Relaxed crystal structures

ZrTi2C (Cmmm), relaxed in r2SCAN:
{"group": "Cmmm", "cell": {"a": 4.706, "b": 8.759, "c": 3.093}, "sites": [["Zr", "2a", 0, 0, 0], ["Ti", "4j", 0, 0.339, 0.5], ["C", "2b", 0.5, 0, 0]]}
